Relaxed surfaces of CsPrTeBr2 (Pnma)

Miller indices refer to the conventional cell with roughly a = 10.1 Å, b = 4.5 Å, c = 16.9 Å. A slab's termination, or an adsorbate's site, needn't be the most stable one. Unless it was free, the lattice is the bulk crystal's, which may come from another functional.

A (101) slab (16 Br, 8 Cs, 8 Pr and 8 Te atoms), relaxed in r2SCAN+rVV10:
40
Lattice="4.5141 0 0 0 19.9078 0 0 0 33.8423" pbc="T T F"
Br 3.386 19.06 8.328
Cs 1.129 1.758 9.232
Br 1.129 5.449 9.545
Br 1.129 15.558 9.697
Pr 3.386 17.421 10.686
Cs 3.386 12.763 10.873
Te 3.386 8.953 11.252
Pr 3.386 5.79 11.538
Br 3.386 2.864 11.798
Te 1.129 19.145 11.997
Te 3.386 15.575 13.31
Pr 1.129 9.078 13.427
Br 1.129 12.012 13.555
Te 1.129 5.971 13.723
Cs 1.129 2.172 14.611
Pr 1.129 17.32 14.55
Br 3.386 9.183 15.504
Br 3.386 19.085 15.617
Cs 3.386 13.031 16.273
Br 3.386 4.05 16.77
Br 1.129 15.857 17.073
Cs 1.129 6.877 17.569
Br 1.129 0.823 18.225
Br 1.129 10.725 18.338
Cs 3.386 17.735 19.231
Pr 3.386 2.588 19.292
Te 3.386 13.937 20.12
Br 3.386 7.896 20.287
Pr 3.386 10.83 20.415
Te 1.129 4.333 20.532
Te 3.386 0.763 21.845
Br 1.129 17.044 22.044
Pr 1.129 14.118 22.304
Te 1.129 10.955 22.59
Cs 1.129 7.145 22.969
Pr 1.129 2.486 23.157
Br 3.386 4.35 24.145
Br 3.386 14.459 24.297
Cs 3.386 18.149 24.61
Br 1.129 0.848 25.514

A (001) slab (8 Br, 4 Cs, 4 Pr and 4 Te atoms), relaxed in r2SCAN+rVV10:
20
Lattice="4.5141 0 0 0 9.9912 0 0 0 32.0466" pbc="T T F"
Br 3.386 1.742 8.273
Cs 1.129 9.192 9.027
Te 1.129 5.434 9.788
Pr 3.386 3.434 10.606
Br 1.129 1.657 11.709
Br 3.386 8.451 11.858
Pr 1.129 6.557 12.758
Te 3.386 4.594 13.583
Cs 3.386 0.889 14.76
Br 1.129 8.024 15.271
Br 1.129 3.028 16.776
Cs 3.386 5.884 17.287
Te 3.386 9.589 18.464
Pr 1.129 1.562 19.288
Br 3.386 3.455 20.189
Br 1.129 6.653 20.337
Pr 3.386 8.43 21.441
Te 1.129 0.439 22.258
Cs 1.129 4.197 23.02
Br 3.386 6.737 23.773

A (100) slab (16 Br, 8 Cs, 8 Pr and 8 Te atoms), relaxed in r2SCAN+rVV10:
40
Lattice="4.5141 0 0 0 17.2191 0 0 0 38.2343" pbc="T T F"
Br 1.129 0.111 8.144
Br 3.386 3.664 8.794
Pr 3.386 0.968 9.844
Cs 1.129 5.357 10.807
Te 3.386 15.249 11.241
Te 1.129 1.831 11.949
Cs 3.386 11.826 12.757
Br 1.129 8.625 13.061
Pr 1.129 16.219 13.152
Br 3.386 5.099 13.606
Br 1.129 13.704 14.755
Pr 3.386 7.638 14.994
Br 3.386 17.126 15.069
Cs 1.129 2.958 15.66
Te 3.386 10.515 16.283
Te 1.129 6.729 16.923
Cs 3.386 14.203 17.546
Br 1.129 0.012 18.204
Pr 1.129 9.614 18.25
Br 3.386 3.521 18.539
Br 1.129 12.131 19.695
Pr 3.386 1.004 19.985
Br 3.386 8.622 20.03
Cs 1.129 5.593 20.688
Te 3.386 15.338 21.311
Te 1.129 1.905 21.951
Cs 3.386 11.568 22.574
Br 1.129 8.516 23.165
Pr 1.129 16.247 23.24
Br 3.386 5.095 23.479
Br 1.129 13.708 24.628
Pr 3.386 7.61 25.082
Br 3.386 0.015 25.173
Cs 1.129 3.216 25.477
Te 3.386 10.44 26.286
Te 1.129 6.639 26.994
Cs 3.386 13.967 27.427
Pr 1.129 9.578 28.39
Br 1.129 12.273 29.44
Br 3.386 8.72 30.09

A (201) slab (24 Br, 12 Cs, 12 Pr and 12 Te atoms), relaxed in r2SCAN+rVV10 with the first 42 atoms held:
60
Lattice="4.5141 0 0 0 35.8583 0 0 0 35.5755" pbc="T T F"
Pr 1.129 9.68 12.746
Br 1.129 26.597 12.988
Br 1.129 12.508 13.425
Te 1.129 19.854 13.689
Te 3.386 16.004 14.063
Br 3.386 23.351 14.327
Br 3.386 3.93 14.76
Br 3.386 9.262 14.764
Pr 3.386 26.178 15.006
Br 1.129 0.472 15.366
Te 3.386 29.316 15.403
Cs 3.386 33.19 15.586
Pr 1.129 17.416 15.703
Cs 1.129 6.491 16.258
Cs 3.386 12.83 16.292
Pr 3.386 1.905 16.847
Cs 1.129 21.989 16.964
Te 1.129 25.863 17.147
Br 3.386 18.85 17.184
Pr 1.129 29.001 17.544
Br 1.129 10.059 17.786
Br 1.129 15.391 17.79
Br 1.129 31.829 18.223
Te 1.129 3.317 18.487
Te 3.386 35.325 18.861
Br 3.386 6.813 19.125
Br 3.386 23.251 19.558
Br 3.386 28.583 19.562
Pr 3.386 9.641 19.804
Te 3.386 12.779 20.201
Br 1.129 19.793 20.163
Cs 3.386 16.653 20.384
Pr 1.129 0.879 20.501
Cs 1.129 25.812 21.056
Cs 3.386 32.151 21.089
Pr 3.386 21.226 21.644
Cs 1.129 5.452 21.762
Te 1.129 9.326 21.945
Br 3.386 2.312 21.982
Pr 1.129 12.464 22.342
Br 1.129 34.712 22.588
Br 1.129 15.291 23.02
Br 1.129 7.183 8.2
Br 3.386 3.976 9.747
Pr 3.386 6.885 10.084
Br 3.386 20.647 10.114
Te 3.386 10.052 10.618
Br 1.129 16.931 10.583
Cs 3.386 13.833 10.997
Cs 1.129 22.935 11.565
Pr 3.386 18.462 12.005
Cs 1.129 2.964 12.119
Te 1.129 6.599 12.339
Te 1.129 22.747 23.201
Te 3.386 18.882 23.639
Br 3.386 12.208 24.346
Pr 1.129 20.307 25.392
Cs 3.386 15.779 25.743
Br 3.386 21.653 26.766
Br 1.129 18.046 27.18

A (101) slab (24 Br, 12 Cs, 12 Pr and 12 Te atoms), relaxed in r2SCAN+rVV10 with the first 24 atoms held:
60
Lattice="4.5141 0 0 0 19.9078 0 0 0 42.4841" pbc="T T F"
Cs 3.386 13.034 16.173
Br 3.386 4.028 16.832
Br 1.129 15.88 17.01
Cs 1.129 6.874 17.669
Br 1.129 0.817 18.253
Br 1.129 10.705 18.291
Cs 3.386 17.73 19.224
Pr 3.386 2.565 19.345
Te 3.386 13.926 19.98
Br 3.386 7.878 20.374
Pr 3.386 10.785 20.35
Te 1.129 4.33 20.596
Te 3.386 0.684 21.888
Pr 1.129 14.137 22.134
Br 1.129 17.044 22.111
Te 1.129 10.996 22.504
Pr 1.129 2.45 23.139
Cs 1.129 7.192 23.26
Br 3.386 4.198 24.231
Br 3.386 14.217 24.193
Cs 3.386 18.048 24.815
Br 3.386 9.042 25.474
Br 1.129 0.987 25.652
Cs 1.129 11.888 26.311
Br 3.386 19.098 8.286
Cs 1.129 1.79 9.215
Br 1.129 5.457 9.579
Br 1.129 15.582 9.648
Pr 3.386 17.447 10.635
Cs 3.386 12.762 10.831
Te 3.386 8.939 11.265
Pr 3.386 5.779 11.576
Br 3.386 2.854 11.811
Te 1.129 19.169 11.953
Te 3.386 15.595 13.255
Pr 1.129 9.069 13.439
Br 1.129 12.01 13.503
Te 1.129 5.966 13.765
Pr 1.129 17.342 14.497
Cs 1.129 2.173 14.634
Br 3.386 9.185 15.511
Br 3.386 19.096 15.593
Br 1.129 5.826 26.891
Br 1.129 15.737 26.973
Cs 3.386 2.841 27.85
Pr 3.386 7.58 27.987
Te 3.386 18.956 28.719
Br 3.386 12.912 28.981
Pr 3.386 15.853 29.045
Te 1.129 9.327 29.229
Te 3.386 5.753 30.531
Br 1.129 2.161 30.673
Pr 1.129 19.143 30.908
Te 1.129 15.983 31.219
Cs 1.129 12.16 31.653
Pr 1.129 7.475 31.849
Br 3.386 9.341 32.836
Br 3.386 19.465 32.905
Cs 3.386 3.224 33.269
Br 1.129 5.824 34.198
